Relaxed crystal structures

Hf2Ru3Sb2 (R3m), relaxed in r2SCAN+rVV10:
{"group": "R3m", "cell": {"a": 4.468, "c": 21.777}, "sites": [["Hf", "3a", 0, 0, 0], ["Hf", "3a", 0, 0, 0.4927], ["Ru", "3a", 0, 0, 0.1245], ["Ru", "3a", 0, 0, 0.6189], ["Ru", "3a", 0, 0, 0.873], ["Sb", "3a", 0, 0, 0.2519], ["Sb", "3a", 0, 0, 0.7432]]}

CoSb3 (Im-3), relaxed in r2SCAN+rVV10:
{"group": "Im-3", "cell": {"a": 9.027}, "sites": [["Co", "8c", 0.25, 0.25, 0.25], ["Sb", "24g", 0, 0.1586, 0.3337]]}

NaZnSb (P63/mmc), relaxed in r2SCAN+rVV10:
{"group": "P6_3/mmc", "cell": {"a": 4.462, "c": 8.761}, "sites": [["Na", "2a", 0, 0, 0], ["Zn", "2c", "1/3", "2/3", 0.25], ["Sb", "2d", "1/3", "2/3", 0.75]]}
